Relaxed structures: Cc Cu2SiSe3(010) on R-3 TiNb3O6(10-11)

1 cell of Cu2SiSe3(010) on 1 of TiNb3O6(10-11), with [100] along [1-10-1]; the film is strained by +1.6% and −1.6% in the plane and +0.4% along its normal. The learned potential PET-MAD placed the film on the substrate, for up to three pairs of terminations. DFT then relaxed up to 6 Å on each side of the interface, with the rest of the substrate held and the rest of the film rigid, and the same atoms of each slab alone.

The interface (16 Cu, 24 Nb, 48 O, 24 Se, 8 Si and 8 Ti atoms), relaxed in r2SCAN+rVV10:
128
Lattice="6.6211 0 0 1.9035 6.3415 0 0 0 60.48" pbc="T T F"
O 1.625 0.918 6.672
O 4.371 2.261 7.117
Nb 2.299 2.566 7.431
O 7.024 3.34 7.673
Ti 5.228 3.79 7.874
O 3.219 4.379 8.043
O 5.484 5.669 8.142
Nb 1.663 0.123 8.444
Nb 4.212 1.126 8.899
O 6.366 0.586 9.04
Nb 7.215 2.46 9.634
O 5.064 3.034 9.586
Nb 3.054 3.518 10.024
O 7.782 4.29 10.338
O 3.457 5.619 10.511
O 4.437 0.357 10.834
Ti 8.093 6.026 10.966
Nb 2.516 1.01 11.079
O 0.473 1.513 11.458
O 3.21 2.823 11.926
O 8.212 5.673 12.803
O 2.437 0.65 13.275
Nb 0.383 1.143 13.629
Ti 3.346 2.489 13.766
O 5.096 1.821 13.852
O 1.324 2.892 14.209
O 3.626 4.232 14.398
Nb 1.692 5.005 14.725
Nb 4.238 6.041 15.109
O 6.368 5.482 15.242
O 3.15 1.599 15.668
Nb 5.28 1.039 15.801
Nb 1.205 2.076 16.185
O 5.891 2.848 16.512
O 1.573 4.189 16.701
Ti 6.172 4.591 17.144
O 4.422 5.259 17.058
Nb 2.513 5.938 17.281
O 5.178 0.088 17.635
O 1.306 1.407 18.107
O 6.308 4.258 18.984
O 2.437 5.576 19.456
Nb 7.004 6.068 19.81
Ti 1.442 1.073 19.947
O 3.193 0.405 20.033
O 6.041 1.475 20.391
O 1.723 2.816 20.579
Nb 6.409 3.589 20.906
Nb 2.335 4.625 21.29
O 4.464 4.066 21.424
O 1.246 0.182 21.849
Nb 5.28 5.965 21.982
Nb 5.922 0.66 22.367
O 3.988 1.432 22.694
O 6.291 2.773 22.882
O 2.518 3.843 23.24
Ti 4.268 3.175 23.325
Nb 7.231 4.522 23.463
O 5.178 5.014 23.817
O 7.927 6.332 24.289
O 4.404 2.841 25.166
O 7.168 4.154 25.655
Nb 5.121 4.653 25.995
Ti 8.085 5.993 26.121
O 3.199 5.326 26.203
O 4.157 0.049 26.578
O 6.466 1.401 26.757
Nb 4.549 2.161 27.072
Nb 7.066 3.217 27.5
O 2.557 2.605 27.588
O 7.886 5.102 28.05
Nb 3.4 4.567 28.174
Nb 5.931 5.564 28.554
O 2.136 0.027 28.909
O 4.456 1.323 28.936
Ti 2.389 1.858 29.402
O 7.244 2.401 29.505
Nb 5.288 3.05 29.677
O 3.29 3.513 29.876
O 5.849 4.89 30.566
Se 4.029 1.55 31.849
Se 1.953 5.216 31.908
Si 6.363 5.591 31.994
Cu 2.198 3.014 32.691
Cu 5.072 2.499 33.829
Se 5.192 4.86 33.798
Cu 2.939 5.674 34.014
Se 0.78 1.732 34.056
Cu 6.095 5.723 35.825
Se 4.1 1.779 35.889
Si 1.928 2.411 35.877
Se 1.769 4.819 35.944
Se 0.803 1.63 37.793
Cu 5.138 2.583 37.892
Se 5.078 4.981 37.865
Si 2.904 5.574 37.867
Cu 1.895 2.544 39.74
Se 1.788 4.918 39.716
Se 4.15 1.747 39.893
Cu 6.154 5.712 39.871
Se 0.819 1.807 41.744
Si 5.266 2.4 41.742
Cu 2.779 5.75 41.716
Se 5.064 4.802 41.816
Se 4.114 1.63 43.661
Se 1.767 4.981 43.733
Si 6.214 5.574 43.735
Cu 1.827 2.583 43.759
Cu 5.206 2.544 45.608
Se 5.099 4.918 45.584
Cu 2.843 5.712 45.739
Se 0.84 1.747 45.761
Se 4.13 1.807 47.612
Si 1.955 2.4 47.61
Cu 6.089 5.75 47.584
Se 1.753 4.802 47.684
Se 0.807 1.631 49.531
Cu 5.121 2.585 49.639
Se 5.066 4.983 49.589
Si 2.884 5.572 49.612
Se 1.769 4.92 51.442
Se 4.165 1.712 51.646
Cu 1.864 2.493 51.573
Cu 6.032 5.601 51.706
Cu 3.353 6.028 52.816
Si 5.582 2.82 52.966
Se 0.836 1.859 53.667
Se 5.176 4.834 53.811

The strained slab of Cc Cu2SiSe3(010) alone (16 Cu, 24 Se and 8 Si atoms), relaxed in r2SCAN+rVV10:
48
Lattice="6.6211 0 0 1.9035 6.3415 0 0 0 35.84" pbc="T T F"
Se 4.159 1.737 6.823
Se 1.851 5.19 7.027
Cu 2.373 3.005 7.792
Si 6.629 6.168 7.867
Cu 5.216 2.216 8.883
Se 5.217 4.812 8.994
Cu 2.98 5.656 9.101
Se 0.948 1.747 9.219
Cu 6.122 5.779 10.97
Se 4.202 1.844 11.069
Si 2.02 2.447 11.067
Se 1.831 4.845 11.131
Se 0.878 1.672 12.978
Se 5.152 5.022 13.05
Cu 5.213 2.624 13.076
Si 2.978 5.615 13.052
Cu 1.97 2.585 14.925
Se 1.863 4.96 14.901
Se 4.225 1.789 15.077
Cu 6.229 5.754 15.056
Se 0.894 1.849 16.929
Si 5.341 2.442 16.927
Cu 2.853 5.792 16.9
Se 5.138 4.843 17.001
Se 4.189 1.672 18.845
Cu 1.902 2.624 18.944
Se 1.842 5.022 18.918
Si 6.289 5.615 18.919
Cu 5.281 2.585 20.793
Se 5.174 4.96 20.768
Se 0.915 1.789 20.945
Cu 2.918 5.754 20.923
Se 4.205 1.849 22.797
Si 2.03 2.442 22.794
Cu 6.164 5.792 22.768
Se 1.828 4.843 22.869
Se 0.881 1.673 24.716
Cu 5.196 2.626 24.823
Se 5.141 5.025 24.773
Si 2.959 5.614 24.797
Se 1.844 4.961 26.627
Se 4.24 1.754 26.83
Cu 1.938 2.535 26.757
Cu 6.107 5.642 26.891
Cu 3.428 6.07 28.001
Si 5.657 2.861 28.151
Se 0.911 1.901 28.851
Se 5.25 4.876 28.995
